Relaxed structures from a DFT study of these cases:
- an O vacancy with added S near the interface of amorphous HfO2 on amorphous InGaZn4O7
- an O vacancy near the interface of amorphous HfO2 on amorphous InGaZn4O7

They can include metastable forms and reference structures, such as a clean host or a free molecule. Learned potentials proposed many of the starting structures, and made any amorphous part.

A periodic cell (Ga11Hf40In11O156SZn44, charge +3, net moment 1 μB), relaxed in r2SCAN:
263
Lattice="11 0 0 0 11 0 0 0 26.5684" pbc="T T T"
O 4.384 8.558 0.126
O 10.978 7.114 0.534
O 2.954 6.444 0.622
O 9.72 9.462 0.823
In 1.397 2.532 0.873
O 6.765 8.898 0.93
Zn 7.362 7.045 1.094
O 1.913 9.979 1.109
Zn 0.057 10.804 1.151
O 6.17 5.51 1.27
Zn 5.901 1.766 1.414
O 1.256 4.489 1.483
Zn 2.897 8.326 1.458
O 5.217 10.929 1.525
In 7.97 10.46 1.579
Zn 4.425 5.976 1.959
Zn 3.358 0.072 2.102
O 10.823 1.548 2.074
O 7.797 1.416 2.222
Zn 10.161 7.872 2.172
O 2.586 1.818 2.46
O 5.342 3.227 2.507
Zn 5.552 9.086 2.557
O 8.859 4.107 2.686
Zn 6.879 4.343 2.695
Ga 9.249 2.345 2.806
O 8.417 7.24 2.772
O 4.209 7.778 2.867
Zn 1.462 5.192 3.227
O 3.447 5.399 3.591
O 7.035 9.953 3.589
Zn 0.959 1.842 3.747
In 3.715 3.191 3.723
O 0.095 6.523 3.654
O 10.251 9.197 3.891
O 3.946 10.583 3.971
In 9.019 5.699 4.125
Zn 5.746 0.213 4.409
O 1.702 3.522 4.425
O 9.911 1.883 4.538
O 2.164 8.384 4.525
Zn 8.207 8.7 4.462
O 7.048 4.9 4.604
Ga 3.568 7.021 4.625
Zn 10.12 10.949 4.743
Ga 0.386 7.975 4.774
O 5.021 2.074 5.031
O 1.25 0.317 5.112
Ga 2.715 10.044 5.168
Zn 6.353 3.385 5.498
O 8.269 7.21 5.673
O 5.018 7.414 5.704
Zn 1.04 4.699 5.893
O 10.038 4.979 5.874
Zn 9.546 3.083 6.125
Zn 6.503 6.18 6.067
O 8.877 10.408 6.126
O 2.371 6.121 6.175
O 5.967 10.858 6.409
O 0.1 7.988 6.596
Ga 1.188 1.374 6.662
O 7.747 2.448 6.749
Zn 4.683 1.363 6.799
Zn 5.29 8.979 6.822
Ga 7.659 0.523 6.938
O 0.456 3.019 6.93
O 5.362 4.541 6.892
O 3.216 9.517 6.904
In 9.47 6.602 7.322
O 2.86 1.177 7.427
Zn 3.717 5.378 7.414
Zn 10.175 9.606 7.395
Zn 1.98 7.736 7.557
O 0.135 0.308 7.75
O 7.644 5.579 7.995
In 6.603 3.719 8.438
O 6.248 8.402 8.442
Ga 2.642 10.512 8.502
O 5.237 2.085 8.554
Zn 0.64 3.958 8.695
O 10.736 5.677 8.746
O 3.486 6.946 8.705
O 7.696 0.316 8.755
O 9.4 8.452 8.804
O 2.592 4.218 8.893
O 1.484 9.121 8.978
Zn 3.313 2.434 9.199
Ga 0.22 1.012 9.46
Zn 5.791 0.547 9.585
In 6.741 6.57 9.593
Zn 4.543 8.385 9.627
O 4.192 10.329 9.63
O 10.614 2.69 9.776
O 2.024 0.86 9.855
In 7.744 9.435 9.862
O 5.355 5.015 10.079
In 3.296 5.639 10.371
In 10.912 9.037 10.373
O 10.082 0.03 10.471
Zn 8.295 1.473 10.464
O 7.38 3.231 10.472
Ga 10.263 5.998 10.459
O 8.439 6.209 10.884
O 6.338 8.135 10.964
O 6.972 0.124 11.124
O 3.983 2.266 11.091
O 0.513 7.178 11.21
Zn 5.555 3.425 11.336
In 3.335 0.145 11.516
O 3.789 7.469 11.481
O 9.05 8.979 11.571
Zn 10.669 2.74 11.717
Zn 8.395 4.408 11.729
O 10.424 4.668 11.777
O 2.364 4.904 12.14
O 1.581 9.978 12.069
Zn 2.149 8.138 12.181
Zn 9.386 10.784 12.348
Zn 2.651 2.863 12.394
O 9.058 1.771 12.45
Zn 8.27 7.498 12.515
Ga 5.234 8.146 12.507
O 4.808 9.973 12.587
O 0.951 2.103 12.948
Zn 0.593 5.864 12.88
Zn 6.488 10.986 12.982
O 5.052 3.973 13.202
O 6.541 7.031 13.427
O 3.564 1.017 13.488
O 8.135 4.384 13.697
Zn 3.386 5.003 13.775
O 9.713 6.702 13.803
Zn 1.088 10.706 13.793
O 6.618 1.798 13.855
Zn 6.315 5.149 13.915
O 1.547 7.445 13.895
Ga 8.346 2.513 14.041
O 10.066 10.101 14.014
O 7.223 9.545 14.12
Zn 10.782 8.265 14.321
O 4.443 8.199 14.391
O 2.845 3.22 14.53
Zn 4.021 10.339 14.492
Hf 4.757 2.251 14.619
Hf 0.911 2.538 14.948
O 9.857 2.502 15.207
O 2.297 9.685 15.221
S 0.303 5.303 15.356
O 0.961 0.715 15.471
O 3.312 5.706 15.518
Hf 8.749 5.742 15.483
Hf 6.228 7.889 15.473
Hf 8.588 9.837 15.521
Hf 2.807 7.693 15.62
O 8.345 7.734 15.715
O 6.623 5.86 15.839
O 4.935 0.602 15.877
O 7.96 0.682 16.098
O 4.991 3.543 16.196
O 0.847 6.511 16.237
O 8.055 3.841 16.292
O 10.573 9.072 16.275
O 6.756 9.426 16.712
O 1.583 3.256 16.793
O 4.687 7.574 16.801
Hf 1.234 10.369 17.016
Hf 3.254 4.403 17.087
Hf 8.896 2.127 17.21
O 9.541 5.939 17.426
Hf 6.051 0.104 17.477
Hf 6.484 4.506 17.487
O 2.284 8.578 17.478
O 10.456 0.776 17.837
Hf 10.449 7.693 17.802
O 2.195 0.763 17.986
O 10.198 3.313 18.339
O 2.9 6.047 18.279
Hf 0.965 2.211 18.523
O 4.779 4.254 18.529
O 7.575 3.114 18.582
Hf 3.936 7.9 18.576
O 8.789 8.545 18.632
O 4.805 9.879 18.579
O 7.771 0.518 18.654
O 7.346 5.801 18.807
O 0.203 9.493 18.765
O 5.246 1.499 19.133
O 2.329 3.686 19.171
Hf 9.077 4.775 19.31
O 0.525 7.014 19.404
Hf 9.466 10.498 19.508
O 5.56 7.494 19.78
Hf 4.193 3.135 20.121
Hf 1.841 5.536 20.094
Hf 7.637 7.68 20.131
O 2.482 10.27 20.266
Hf 4.423 10.898 20.316
Hf 7.25 1.925 20.425
O 0.833 1.865 20.501
O 2.908 7.497 20.463
Hf 1.144 8.763 20.499
O 9.146 1.187 20.645
O 10.911 4.63 20.61
O 8.975 6.369 20.748
O 8.548 3.658 20.897
O 8.546 9.406 21
O 5.902 3.395 21.058
O 10.929 10.352 21.075
O 6.287 0.276 21.18
O 3.474 1.491 21.209
O 3.54 4.876 21.159
Hf 10.27 2.656 21.531
Hf 4.754 7.382 21.695
O 4.646 9.453 21.8
Hf 1.71 0.505 21.891
O 10.855 7.885 22.064
O 6.759 8.047 22.082
O 1.4 5.899 22.251
Hf 10.191 5.827 22.367
O 1.79 9.433 22.517
O 5.814 5.874 22.569
O 7.511 2.214 22.672
Hf 9.851 9.764 22.794
Hf 6.411 10.057 22.79
O 10.928 1.138 22.865
Hf 6.635 4.033 22.917
O 1.864 3.134 23.007
Hf 3.006 4.658 23.145
O 10.374 3.872 23.16
O 8.322 5.471 23.336
O 3.535 7.139 23.296
O 8.24 10.786 23.438
Hf 1.489 7.68 23.463
O 4.69 3.486 23.619
O 8.82 8.252 23.787
O 2.297 0.709 23.898
Hf 7.136 7.037 24.052
O 5.667 0.443 24.159
Hf 0.592 2.337 24.491
O 10.941 6.631 24.489
O 5.934 8.754 24.474
Hf 7.744 1.44 24.617
O 10.983 9.515 24.553
Hf 4.07 1.871 24.825
O 7.316 3.57 24.905
Zn 9.242 4.063 24.88
O 2.477 5.598 24.868
O 9.562 1.978 24.968
O 5.63 6.037 25.188
O 2.234 8.374 25.213
Hf 3.948 7.095 25.435
Hf 1.935 10.369 25.456
O 2.448 2.78 25.627
Hf 9.867 8.056 25.618
O 0.045 3.983 25.747
O 3.757 0.082 25.889
O 8.206 6.958 25.876
O 0.733 0.873 26.129
Hf 5.58 10.091 26.096
O 7.323 0.236 26.227
O 5.282 2.511 26.248
Zn 5.997 4.358 26.216
Hf 1.096 5.615 26.392

A periodic cell (Ga11Hf40In11O156SZn44, charge +2), relaxed in r2SCAN:
263
Lattice="11 0 0 0 11 0 0 0 26.5684" pbc="T T T"
O 4.401 8.57 0.103
O 10.986 7.134 0.547
O 2.957 6.452 0.623
O 9.725 9.482 0.829
In 1.412 2.542 0.854
O 6.783 8.907 0.912
Zn 7.372 7.05 1.106
O 1.928 9.999 1.091
Zn 0.07 10.819 1.138
O 6.179 5.513 1.284
Zn 5.91 1.764 1.402
Zn 2.911 8.345 1.44
O 1.254 4.494 1.473
O 5.219 10.932 1.51
In 7.974 10.467 1.589
Zn 4.43 5.982 1.956
Zn 3.367 0.082 2.094
O 10.833 1.563 2.063
O 7.802 1.421 2.24
Zn 10.16 7.879 2.182
O 2.592 1.828 2.449
O 5.342 3.223 2.494
Zn 5.561 9.089 2.533
O 8.861 4.11 2.693
Zn 6.879 4.337 2.708
Ga 9.259 2.35 2.81
O 8.42 7.244 2.776
O 4.216 7.785 2.854
Zn 1.463 5.184 3.226
O 3.452 5.4 3.583
O 7.034 9.949 3.585
Zn 0.969 1.844 3.741
In 3.723 3.191 3.725
O 0.097 6.512 3.653
O 10.268 9.193 3.885
O 3.941 10.585 3.961
In 9.011 5.706 4.135
Zn 5.74 0.205 4.407
O 1.709 3.523 4.423
O 9.928 1.879 4.537
O 2.175 8.376 4.52
Zn 8.211 8.732 4.514
O 7.043 4.892 4.614
Ga 3.578 7.019 4.618
Zn 10.142 10.945 4.742
Ga 0.395 7.963 4.768
O 5.018 2.066 5.032
O 1.259 0.315 5.107
Ga 2.721 10.039 5.167
Zn 6.361 3.37 5.511
O 8.27 7.205 5.676
O 5.025 7.395 5.701
Zn 1.033 4.691 5.903
O 10.032 4.968 5.874
Zn 9.55 3.072 6.136
Zn 6.508 6.162 6.102
O 8.863 10.375 6.087
O 2.373 6.109 6.173
O 5.96 10.841 6.397
O 0.105 7.97 6.582
Ga 1.188 1.365 6.667
O 7.75 2.426 6.736
Zn 4.682 1.35 6.805
Zn 5.278 8.957 6.837
Ga 7.657 0.5 6.922
O 0.464 3.015 6.934
O 5.352 4.504 6.895
O 3.229 9.503 6.896
In 9.46 6.593 7.338
O 2.856 1.146 7.43
Zn 3.716 5.357 7.399
Zn 10.182 9.59 7.378
Zn 1.987 7.734 7.542
O 0.089 0.316 7.722
O 7.613 5.577 7.993
O 6.247 8.374 8.44
In 6.591 3.704 8.465
Ga 2.654 10.492 8.517
O 5.221 2.064 8.567
O 7.69 0.289 8.728
Zn 0.615 3.923 8.733
O 3.507 6.953 8.684
O 10.7 5.635 8.753
O 9.383 8.426 8.754
O 2.587 4.172 8.903
O 1.447 9.129 8.923
Zn 3.319 2.394 9.233
Ga 0.203 0.98 9.45
Zn 5.744 0.536 9.628
In 6.731 6.551 9.634
Zn 4.552 8.393 9.686
O 4.154 10.316 9.671
O 10.553 2.637 9.762
In 7.711 9.407 9.818
O 2.007 0.855 9.859
O 5.37 4.954 10.052
In 3.327 5.649 10.323
In 10.893 8.994 10.347
Zn 8.327 1.395 10.439
O 7.406 3.155 10.475
Ga 10.232 5.964 10.477
O 10.073 10.994 10.466
O 8.4 6.16 10.914
O 6.256 8.146 10.972
O 6.959 0.083 11.082
O 4.031 2.146 11.169
O 0.457 7.158 11.178
Zn 5.613 3.37 11.374
O 3.776 7.445 11.517
O 8.995 8.932 11.489
In 3.19 0.145 11.621
Zn 10.599 2.642 11.737
O 10.397 4.574 11.71
Zn 8.386 4.357 11.766
O 2.367 4.949 12.036
O 1.534 9.849 12.04
Zn 2.633 3.034 12.184
Zn 2.048 7.962 12.177
Zn 9.395 10.633 12.369
O 9.098 1.581 12.558
Zn 8.265 7.523 12.569
Ga 5.182 8.165 12.567
O 4.707 10.018 12.623
O 1.069 2.029 12.735
Zn 6.458 10.893 12.919
Zn 0.478 5.576 13.019
O 5.107 4.06 13.138
O 6.503 7.026 13.444
O 6.467 1.735 13.66
O 8.146 4.168 13.709
Zn 3.419 5.186 13.676
O 9.61 6.597 13.742
O 3.261 0.948 13.836
Zn 1.013 10.407 13.823
Zn 6.415 5.126 13.909
O 1.623 7.119 13.858
O 7.267 9.478 14.003
O 10.121 9.734 13.971
Ga 8.242 2.302 14.07
O 3.016 3.353 14.264
Zn 10.842 7.931 14.439
O 4.476 8.255 14.502
Hf 4.75 2.283 14.569
Zn 4.001 10.279 14.598
Hf 1.395 2.233 14.741
O 10.457 2.913 15.134
S 0.115 4.492 15.142
O 2.213 9.56 15.178
O 0.763 0.539 15.442
Hf 8.649 9.955 15.444
O 8.497 1.058 15.531
O 3.296 5.693 15.518
Hf 8.873 5.722 15.48
Hf 6.331 7.899 15.469
Hf 2.697 7.628 15.71
O 6.787 5.834 15.792
O 8.48 7.767 15.786
O 4.954 0.678 15.924
O 5.069 3.568 16.13
O 0.665 7.478 16.226
O 8.181 3.782 16.294
O 6.811 9.631 16.551
O 1.998 2.929 16.693
O 10.175 9.583 16.672
O 4.921 7.432 16.88
Hf 1.201 10.274 17.003
Hf 3.322 4.393 17.057
Hf 8.957 2.124 17.303
Hf 6.565 4.519 17.443
O 9.62 5.91 17.428
O 2.593 8.757 17.528
Hf 5.926 0.111 17.552
Hf 10.358 7.759 17.733
O 2.175 0.63 17.999
O 10.485 0.848 18.005
O 2.871 6.083 18.213
O 7.828 0.573 18.303
O 10.298 3.364 18.276
Hf 1.061 2.19 18.441
O 4.845 4.268 18.496
O 7.639 3.149 18.61
Hf 4.039 7.83 18.56
O 4.899 9.847 18.694
O 7.394 5.809 18.774
O 8.709 8.621 18.757
O 0.271 9.441 18.793
O 2.357 3.729 19.112
O 5.283 1.518 19.159
Hf 9.144 4.812 19.266
O 0.509 7.022 19.383
Hf 9.506 10.496 19.426
O 5.611 7.471 19.858
Hf 1.832 5.574 20.04
Hf 4.201 3.189 20.107
Hf 7.654 7.696 20.2
O 2.521 10.288 20.343
Hf 4.453 10.91 20.39
O 9.125 1.216 20.535
O 0.883 1.886 20.46
Hf 7.253 2.017 20.474
O 2.939 7.496 20.465
Hf 1.171 8.749 20.498
O 10.949 4.634 20.594
O 9.009 6.369 20.741
O 8.601 3.689 20.886
O 10.923 10.357 21.023
O 5.908 3.48 21.056
O 3.521 4.877 21.145
O 8.485 9.499 21.104
O 6.347 0.312 21.173
O 3.51 1.539 21.215
Hf 10.299 2.656 21.471
Hf 4.762 7.425 21.736
Hf 1.723 0.539 21.862
O 4.715 9.487 21.85
O 10.843 7.899 22.07
O 6.788 8.026 22.128
O 1.399 5.924 22.248
Hf 10.207 5.814 22.338
O 1.744 9.462 22.548
O 5.787 5.898 22.609
O 7.502 2.267 22.657
Hf 6.582 10.047 22.745
O 10.917 1.131 22.83
Hf 9.902 9.811 22.78
Hf 6.616 4.08 22.943
O 1.854 3.138 22.982
O 10.381 3.861 23.126
Hf 2.985 4.666 23.129
O 8.335 5.501 23.335
O 3.52 7.17 23.314
Hf 1.471 7.694 23.476
O 8.322 10.868 23.476
O 4.681 3.504 23.613
O 8.812 8.328 23.825
O 2.299 0.732 23.879
O 5.732 0.457 24.136
Hf 7.16 7.06 24.094
Hf 0.587 2.342 24.47
O 10.939 6.649 24.505
O 5.996 8.789 24.465
Hf 7.732 1.473 24.63
O 0.002 9.534 24.576
Hf 4.087 1.867 24.8
O 7.32 3.607 24.909
Zn 9.257 4.087 24.852
O 2.475 5.595 24.866
O 9.565 2.015 24.964
O 5.64 6.061 25.214
O 2.226 8.375 25.232
Hf 3.941 7.096 25.438
Hf 1.94 10.379 25.429
O 2.464 2.776 25.607
Hf 9.875 8.089 25.629
O 0.064 4 25.721
O 3.78 0.076 25.844
O 8.231 6.957 25.894
O 0.741 0.883 26.113
Hf 5.607 10.104 26.061
O 7.334 0.273 26.246
O 5.299 2.511 26.228
Zn 6 4.368 26.232
Hf 1.092 5.633 26.389

A periodic cell (Ga11Hf40In11O156SZn44, charge +1, net moment 1 μB), relaxed in r2SCAN:
263
Lattice="11 0 0 0 11 0 0 0 26.5684" pbc="T T T"
O 4.402 8.563 0.187
O 10.958 7.078 0.546
O 2.967 6.431 0.661
In 1.45 2.478 0.841
O 9.732 9.461 0.832
O 6.78 8.931 0.937
Zn 0.182 10.739 1.044
Zn 7.347 7.07 1.12
O 6.183 5.512 1.3
Zn 5.899 1.761 1.447
O 1.28 4.441 1.488
Zn 2.867 8.32 1.486
O 1.874 9.921 1.504
O 5.169 10.948 1.514
In 8.006 10.478 1.573
O 10.851 1.535 2.005
Zn 4.442 5.982 1.985
Zn 3.326 0.033 2.166
O 7.811 1.425 2.247
Zn 10.183 7.9 2.175
O 2.62 1.833 2.468
Zn 5.542 9.115 2.534
O 5.382 3.224 2.561
O 8.89 4.11 2.675
Zn 6.915 4.338 2.701
Ga 9.296 2.346 2.754
O 8.434 7.248 2.777
O 4.249 7.766 2.9
Zn 1.473 5.164 3.225
O 3.453 5.392 3.611
O 0.116 6.509 3.65
O 7.047 9.963 3.579
Zn 0.978 1.826 3.703
In 3.727 3.19 3.737
O 10.251 9.177 3.904
O 3.992 10.572 4.018
In 9.038 5.703 4.116
Zn 5.782 0.214 4.421
O 1.71 3.504 4.44
Zn 8.209 8.691 4.437
O 9.948 1.879 4.498
O 7.075 4.896 4.615
Ga 3.596 7.021 4.627
O 2.186 8.363 4.556
Zn 10.132 10.944 4.711
Ga 0.404 7.962 4.766
O 5.036 2.063 5.037
O 1.264 0.306 5.088
Ga 2.725 10.034 5.167
Zn 6.363 3.378 5.485
O 8.271 7.213 5.661
O 5.023 7.387 5.744
Zn 1.039 4.691 5.898
O 10.038 4.971 5.862
Zn 9.554 3.071 6.093
Zn 6.519 6.164 6.089
O 8.879 10.427 6.101
O 2.366 6.108 6.199
O 5.978 10.847 6.422
Ga 1.188 1.373 6.63
O 0.099 7.975 6.581
O 7.759 2.445 6.733
Zn 4.681 1.345 6.789
Zn 5.288 8.973 6.831
Ga 7.667 0.526 6.937
O 0.449 3.009 6.924
O 5.348 4.511 6.88
O 3.231 9.508 6.903
In 9.454 6.604 7.312
O 2.855 1.164 7.401
Zn 3.718 5.364 7.419
Zn 10.169 9.595 7.353
Zn 1.981 7.715 7.548
O 0.134 0.294 7.706
O 7.602 5.595 7.974
In 6.59 3.718 8.437
O 5.215 2.084 8.537
O 6.244 8.4 8.453
Ga 2.629 10.497 8.478
Zn 0.622 3.953 8.7
O 10.703 5.661 8.719
O 3.498 6.942 8.718
O 9.367 8.445 8.747
O 7.686 0.325 8.751
O 2.583 4.207 8.886
O 1.47 9.107 8.938
Zn 3.294 2.42 9.181
Ga 0.199 0.988 9.42
Zn 5.741 0.568 9.592
In 6.714 6.575 9.61
O 4.16 10.314 9.633
Zn 4.536 8.382 9.669
O 2.005 0.853 9.814
O 10.625 2.663 9.761
In 7.704 9.437 9.834
O 5.345 4.996 10.07
In 10.873 9.01 10.314
O 7.356 3.199 10.444
In 3.293 5.636 10.371
Ga 10.225 6.008 10.435
O 10.075 10.993 10.423
Zn 8.274 1.428 10.465
O 8.399 6.222 10.857
O 6.255 8.165 10.986
O 6.887 0.11 11.096
O 3.977 2.191 11.078
O 0.486 7.169 11.139
Zn 5.54 3.402 11.339
In 3.25 0.105 11.495
O 3.752 7.468 11.517
O 8.992 8.983 11.498
Zn 10.687 2.699 11.717
Zn 8.382 4.416 11.675
O 10.405 4.618 11.661
O 1.516 9.97 12.016
O 2.398 4.831 12.093
Zn 2.051 8.117 12.107
Zn 2.598 2.851 12.29
O 9.079 1.661 12.363
Zn 9.451 10.693 12.357
Zn 8.16 7.603 12.562
Ga 5.171 8.138 12.576
O 4.709 9.987 12.663
O 0.967 1.945 12.92
Zn 0.531 5.68 12.926
Zn 6.5 10.886 12.955
O 5.079 3.947 13.189
O 6.405 6.989 13.427
O 3.594 0.977 13.527
O 8.153 4.263 13.605
O 9.517 6.747 13.692
O 6.651 1.698 13.844
Zn 3.378 4.947 13.773
O 1.549 7.321 13.764
Zn 0.994 10.684 13.799
Ga 8.38 2.435 13.931
Zn 6.39 5.091 13.905
O 7.249 9.426 14.01
O 10.087 9.962 14.043
O 2.906 3.016 14.348
Zn 10.746 8.099 14.322
O 4.465 8.252 14.63
Zn 4.052 10.289 14.646
Hf 4.867 2.257 14.676
Hf 0.927 2.498 14.94
S 0.31 4.861 15.031
O 2.24 9.686 15.033
O 9.76 2.129 15.146
Hf 8.975 5.724 15.426
O 3.251 5.702 15.497
Hf 2.594 7.657 15.518
Hf 6.287 7.787 15.532
O 0.908 0.676 15.578
Hf 8.509 9.95 15.553
O 6.879 5.814 15.711
O 4.881 0.63 15.917
O 8.585 7.82 15.928
O 5.035 3.645 16.109
O 0.628 7.904 16.17
O 7.779 0.706 16.305
O 8.25 3.932 16.297
O 6.684 9.433 16.638
O 1.883 3.022 16.775
O 10.077 9.838 16.767
Hf 1.23 10.197 16.929
O 5.128 7.099 17.043
Hf 8.963 2.199 17.109
Hf 3.288 4.434 17.125
O 9.736 5.955 17.34
O 2.763 8.735 17.333
Hf 6.067 0.126 17.544
Hf 6.603 4.523 17.467
Hf 10.207 7.877 17.614
O 2.006 0.566 18.092
O 10.353 3.475 18.144
O 10.257 0.978 18.222
O 7.313 2.745 18.262
O 2.819 6.069 18.257
Hf 0.972 2.183 18.53
O 4.835 4.247 18.51
Hf 4.099 7.804 18.514
O 0.296 9.36 18.743
O 4.897 9.803 18.703
O 7.564 5.663 18.802
O 8.703 8.55 18.842
O 7.596 0.204 18.914
O 5.164 1.455 19.139
O 2.337 3.694 19.205
Hf 9.496 5.005 19.235
O 0.355 6.873 19.37
Hf 9.435 10.497 19.484
O 5.638 7.37 19.871
Hf 4.223 3.147 20.114
Hf 1.833 5.541 20.098
Hf 7.258 1.876 20.276
Hf 7.659 7.65 20.298
O 8.651 3.52 20.386
O 2.894 7.49 20.434
Hf 1.101 8.674 20.43
Hf 4.405 10.87 20.363
O 0.692 1.913 20.541
O 2.466 10.192 20.466
O 10.957 4.616 20.729
O 9.04 1.013 20.792
O 8.991 6.338 20.92
O 3.39 1.532 21.118
O 5.95 3.328 21.082
O 10.954 10.283 21.068
O 3.585 4.917 21.167
O 8.464 9.403 21.194
O 6.181 0.419 21.332
Hf 10.052 2.623 21.57
Hf 4.749 7.335 21.71
Hf 1.645 0.579 21.815
O 4.7 9.407 21.806
O 10.958 7.931 22.094
O 6.724 7.991 22.192
O 1.443 5.937 22.271
Hf 10.232 5.829 22.47
O 5.798 5.823 22.627
O 7.887 2.434 22.652
Hf 9.844 9.796 22.792
Hf 6.473 10.051 22.776
O 10.892 1.092 22.926
O 1.805 3.273 22.992
Hf 6.602 3.995 22.953
O 1.784 9.625 22.957
O 10.332 3.867 23.181
Hf 3.031 4.688 23.156
O 3.558 7.2 23.343
O 8.306 5.431 23.431
Hf 1.52 7.654 23.521
O 8.252 10.817 23.507
O 4.672 3.435 23.613
O 2.376 0.957 23.755
O 8.829 8.217 23.792
Hf 7.123 7.024 24.099
O 5.725 0.512 24.176
Hf 0.599 2.413 24.462
O 10.943 6.634 24.487
O 5.962 8.797 24.521
Hf 7.798 1.444 24.65
O 10.853 9.553 24.646
Hf 4.078 1.852 24.848
O 7.23 3.517 24.95
Zn 9.189 4.068 24.897
O 2.457 5.656 24.867
Hf 1.876 10.383 24.976
O 9.585 2.015 25.075
O 5.599 6.042 25.237
O 2.189 8.375 25.304
Hf 3.937 7.131 25.49
O 2.44 2.846 25.605
Hf 9.851 8.058 25.642
O 0.027 4.027 25.74
O 3.684 10.981 25.744
O 8.185 6.965 25.913
O 0.842 0.815 26.024
Hf 5.557 10.119 26.1
O 7.309 0.291 26.269
O 5.18 2.531 26.343
Zn 5.946 4.349 26.258
Hf 1.103 5.6 26.422
